Relaxed structures: Fm-3m Pd(100) on P-3m1 La2O2S(01-11)

8 cells of Pd(100) on 2 of La2O2S(01-11), with [001] along [2-1-10]; the film is strained by +3.7% and −0.4% in the plane and −2.4% along its normal. The learned potential PET-MAD placed the film on the substrate, for up to three pairs of terminations. DFT then relaxed up to 6 Å on each side of the interface, with the rest of the substrate held and the rest of the film rigid, and the same atoms of each slab alone.

The interface (La24O24Pd48S12), relaxed in r2SCAN+rVV10:
108
Lattice="4.0424 0 0 0 15.5305 0 0 0 43.2" pbc="T T F"
O 4.039 3.503 7.449
O 2.018 11.268 7.449
S 4.04 0.064 8.033
La 2.016 2.421 7.983
S 2.019 7.83 8.033
La 4.037 10.186 7.983
La 4.04 5.593 8.399
La 2.019 13.358 8.399
O 2.02 4.558 9.15
O 4.042 12.323 9.15
O 2.019 1.907 10.321
O 4.041 9.672 10.321
La 4.04 0.809 11.052
La 2.018 8.575 11.052
S 4.04 6.313 11.26
S 2.019 14.078 11.26
La 2.02 4.046 11.449
La 4.041 11.811 11.449
O 0 2.962 12.16
O 2.021 10.727 12.16
O 0 0.321 13.44
O 2.021 8.086 13.44
La 0 6.994 14.196
La 2.021 14.759 14.196
S 2.021 4.735 14.362
S 0 12.5 14.362
La 0 2.476 14.529
La 2.021 10.241 14.529
O 2.021 1.384 15.284
O 0 9.149 15.284
O 0 6.508 16.565
O 2.021 14.273 16.565
La 2.021 5.415 17.321
La 0 13.181 17.321
S 0 3.157 17.487
S 2.021 10.922 17.487
La 2.021 0.898 17.654
La 0 8.663 17.654
O 2.021 7.571 18.409
O 0 15.336 18.409
O 2.02 4.978 19.692
O 4.041 12.711 19.677
La 2.02 11.625 20.437
La 4.041 3.85 20.463
S 2.02 1.613 20.621
S 4.041 9.334 20.64
La 2.02 7.11 20.726
La 4.041 14.885 20.781
O 4.041 6.122 21.531
O 2.02 13.809 21.474
O 4.04 3.395 22.732
O 2.018 11.063 22.723
La 2.019 2.373 23.618
La 4.039 10.13 23.594
S 4.04 0.112 23.816
La 4.039 5.569 23.876
La 2.019 13.353 23.85
O 2.018 4.63 24.29
O 4.04 12.287 24.271
S 2.015 7.98 24.732
Pd 4.03 0.118 26.198
Pd 4.033 7.898 26.168
Pd 2.011 9.907 26.248
Pd 2.011 5.85 26.282
Pd 4.031 11.798 26.327
Pd 2.009 2.003 26.426
Pd 4.031 3.846 26.416
Pd 2.009 13.744 26.563
Pd 2.01 7.844 28.147
Pd 4.032 5.933 28.237
Pd 4.031 9.813 28.213
Pd 2.009 0.125 28.327
Pd 4.03 1.978 28.317
Pd 2.009 4 28.272
Pd 2.01 11.684 28.266
Pd 4.03 13.709 28.329
Pd 4.03 4 30.15
Pd 2.009 5.955 30.141
Pd 4.031 7.866 30.117
Pd 2.01 9.761 30.125
Pd 4.03 0.093 30.209
Pd 2.009 2.052 30.175
Pd 4.031 11.713 30.164
Pd 2.009 13.668 30.158
Pd 2.009 0.094 32.032
Pd 4.03 2.036 32.032
Pd 2.009 3.977 32.032
Pd 4.03 5.918 32.032
Pd 2.009 7.86 32.032
Pd 4.03 9.801 32.032
Pd 2.009 11.742 32.032
Pd 4.03 13.684 32.032
Pd 4.026 0.091 33.916
Pd 2.005 2.032 33.916
Pd 4.026 3.973 33.916
Pd 2.005 5.915 33.916
Pd 4.026 7.856 33.916
Pd 2.005 9.797 33.916
Pd 4.026 11.739 33.916
Pd 2.005 13.68 33.916
Pd 2.004 0.091 35.791
Pd 4.025 2.032 35.791
Pd 2.004 3.974 35.791
Pd 4.025 5.915 35.791
Pd 2.004 7.856 35.791
Pd 4.025 9.798 35.791
Pd 2.004 11.739 35.791
Pd 4.025 13.68 35.791

The strained slab of Fm-3m Pd(100) alone (Pd48), relaxed in r2SCAN+rVV10:
48
Lattice="4.0424 0 0 0 15.5305 0 0 0 22.4" pbc="T T F"
Pd 4.027 0.125 6.507
Pd 2.006 2.063 6.506
Pd 4.027 4.001 6.503
Pd 2.006 5.945 6.503
Pd 4.027 7.889 6.502
Pd 2.006 9.831 6.503
Pd 4.027 11.772 6.505
Pd 2.006 13.713 6.504
Pd 2.005 0.122 8.378
Pd 4.026 2.065 8.38
Pd 2.005 4.005 8.376
Pd 4.026 5.947 8.372
Pd 2.005 7.888 8.374
Pd 4.026 9.828 8.375
Pd 2.005 11.771 8.375
Pd 4.026 13.711 8.376
Pd 4.025 0.121 10.258
Pd 2.004 2.064 10.258
Pd 4.025 4.008 10.257
Pd 2.004 5.947 10.255
Pd 4.026 7.886 10.256
Pd 2.004 9.828 10.257
Pd 4.025 11.769 10.256
Pd 2.005 13.71 10.258
Pd 2.004 0.121 12.139
Pd 4.025 2.062 12.139
Pd 2.004 4.003 12.139
Pd 4.025 5.945 12.139
Pd 2.004 7.886 12.139
Pd 4.025 9.827 12.139
Pd 2.004 11.769 12.139
Pd 4.025 13.71 12.139
Pd 4.021 0.117 14.023
Pd 2 2.058 14.023
Pd 4.021 4 14.023
Pd 2 5.941 14.023
Pd 4.021 7.882 14.023
Pd 2 9.824 14.023
Pd 4.021 11.765 14.023
Pd 2 13.706 14.023
Pd 1.999 0.117 15.898
Pd 4.02 2.059 15.898
Pd 1.999 4 15.898
Pd 4.02 5.941 15.898
Pd 1.999 7.883 15.898
Pd 4.02 9.824 15.898
Pd 1.999 11.765 15.898
Pd 4.02 13.707 15.898
